Relaxed surfaces of MgHf2N2Se2 (R-3m)

Miller indices refer to the conventional cell with roughly a = 3.6 Å, c = 29.4 Å. A slab's termination, or an adsorbate's site, needn't be the most stable one. Unless it was free, the lattice is the bulk crystal's, which may come from another functional.

A (01-15) slab (8 Hf, 4 Mg, 8 N and 8 Se atoms), relaxed in r2SCAN+rVV10:
28
Lattice="3.6519 0 0 1.826 11.1063 0 0 0 25.097" pbc="T T F"
N 3.652 3.748 7.721
Se 3.652 0.567 7.964
Se 1.826 7.648 8.205
Hf 1.826 2.875 8.327
Mg 3.652 9.807 8.283
Hf 3.652 5.464 8.777
N 1.826 4.668 9.477
N 1.826 2.101 10.321
Mg 1.826 8.077 10.931
Se 3.652 10.024 10.864
Hf 3.652 1.23 10.965
Hf 1.826 3.948 11.447
Se 3.652 6.233 11.469
N 3.652 3.072 12.108
N 3.652 0.529 12.989
Se 1.826 8.475 13.628
Hf 3.652 10.759 13.65
Hf 3.652 2.371 14.132
Se 1.826 4.683 14.233
Mg 3.652 6.631 14.166
N 1.826 1.5 14.776
N 3.652 10.04 15.62
Hf 1.826 9.244 16.32
Hf 1.826 0.727 16.77
Mg 1.826 4.9 16.814
Se 3.652 7.059 16.892
Se 3.652 3.034 17.133
N 1.826 10.96 17.376

A (01-12) slab (16 Hf, 8 Mg, 16 N and 16 Se atoms), relaxed in r2SCAN+rVV10:
56
Lattice="7.3039 0 0 0 10.0005 0 0 0 27.3663" pbc="T T F"
Mg 0 9.287 7.572
Se 1.867 7.731 7.757
Se 5.436 7.731 7.757
N 0 4.072 8.515
N 3.652 4.103 8.473
Hf 0 6.037 9.008
Hf 3.652 6.037 9.013
Hf 1.839 3.457 9.333
Hf 5.465 3.457 9.333
Se 0 1.03 9.352
Se 3.652 1.212 9.684
N 1.837 5.477 9.937
N 5.467 5.477 9.937
Mg 1.882 9.349 10.31
Mg 5.422 9.349 10.31
Se 0 7.633 11.291
Se 3.652 7.65 11.31
N 1.777 3.266 11.463
N 5.527 3.266 11.463
Hf 1.815 5.381 12.004
Hf 5.489 5.381 12.004
Hf 3.652 2.606 12.292
Hf 0 2.685 12.436
N 3.652 4.725 12.807
Se 1.798 0.463 12.87
Se 5.506 0.463 12.87
N 0 4.756 12.93
Mg 0 8.639 13.684
Mg 3.652 8.695 13.682
N 3.652 2.577 14.436
Se 1.854 6.871 14.497
Se 5.45 6.871 14.497
N 0 2.608 14.56
Hf 3.652 4.648 14.93
Hf 0 4.727 15.074
Hf 1.837 1.952 15.362
Hf 5.467 1.952 15.362
N 1.875 4.067 15.903
N 5.429 4.067 15.903
Se 0 9.683 16.057
Se 3.652 9.7 16.075
Mg 1.77 7.985 17.056
Mg 5.533 7.985 17.056
N 1.815 1.856 17.43
N 5.489 1.856 17.43
Se 0 6.121 17.683
Hf 1.813 3.876 18.034
Hf 5.491 3.876 18.034
Se 3.652 6.303 18.014
Hf 0 1.297 18.353
Hf 3.652 1.297 18.359
N 0 3.23 18.893
N 3.652 3.262 18.851
Se 1.784 9.602 19.609
Se 5.519 9.602 19.609
Mg 3.652 8.046 19.794

A (01-18) slab (20 Hf, 10 Mg, 20 N and 20 Se atoms), relaxed in r2SCAN+rVV10:
70
Lattice="7.3039 0 0 0 12.911 0 0 0 26.9733" pbc="T T F"
Se 1.922 2.329 7.592
Se 5.38 2.312 7.626
Mg 0.01 0.925 7.725
N 1.82 5.365 7.987
N 5.484 5.357 7.991
Hf 0.003 4.302 8.39
Hf 3.649 4.36 8.406
Se 7.301 8.948 9.273
Se 3.654 8.974 9.279
Hf 1.807 6.737 9.412
Hf 5.497 6.733 9.416
N 0.002 5.78 9.943
N 3.65 5.836 9.932
Mg 1.897 10.874 9.858
Mg 5.403 10.883 9.861
Se 0.002 12.653 9.898
Se 3.646 12.847 10.033
N 0.008 3.077 10.216
N 3.642 3.156 10.216
Hf 5.448 2.137 10.617
Hf 1.853 2.133 10.651
Hf 0.005 4.651 11.685
Hf 3.646 4.694 11.687
N 5.468 3.679 12.14
Mg 3.653 8.776 12.101
Mg 7.302 8.779 12.081
N 1.835 3.667 12.174
Se 1.822 6.893 12.205
Se 5.481 6.896 12.206
Se 1.817 10.677 12.417
Se 5.488 10.691 12.425
N 1.802 0.989 12.515
N 5.503 0.999 12.473
Hf 0.001 0.02 13.04
Hf 3.65 0.006 12.963
Hf 5.477 2.562 13.933
Hf 1.828 2.576 14.011
N 3.676 1.592 14.458
N 7.279 1.582 14.5
Se 7.294 4.801 14.548
Se 3.661 4.815 14.556
Se 3.656 8.599 14.768
Se 7.3 8.596 14.767
N 0.009 11.813 14.833
N 3.643 11.825 14.8
Mg 1.825 6.716 14.872
Mg 5.48 6.713 14.892
Hf 1.832 10.798 15.286
Hf 5.473 10.841 15.288
Hf 3.625 0.448 16.323
Hf 0.03 0.445 16.356
N 1.836 12.336 16.757
N 5.47 12.416 16.757
Se 1.832 2.645 16.94
N 1.828 9.657 17.041
N 5.476 9.713 17.031
Se 5.476 2.839 17.076
Mg 0.075 4.61 17.112
Mg 3.581 4.618 17.115
Hf 3.671 8.755 17.561
Hf 7.285 8.759 17.557
Se 1.823 6.519 17.694
Se 5.481 6.544 17.7
Hf 1.829 11.133 18.568
Hf 5.475 11.191 18.583
N 3.657 10.127 18.986
N 7.298 10.135 18.982
Mg 5.468 1.656 19.248
Se 0.098 0.27 19.347
Se 3.555 0.252 19.382
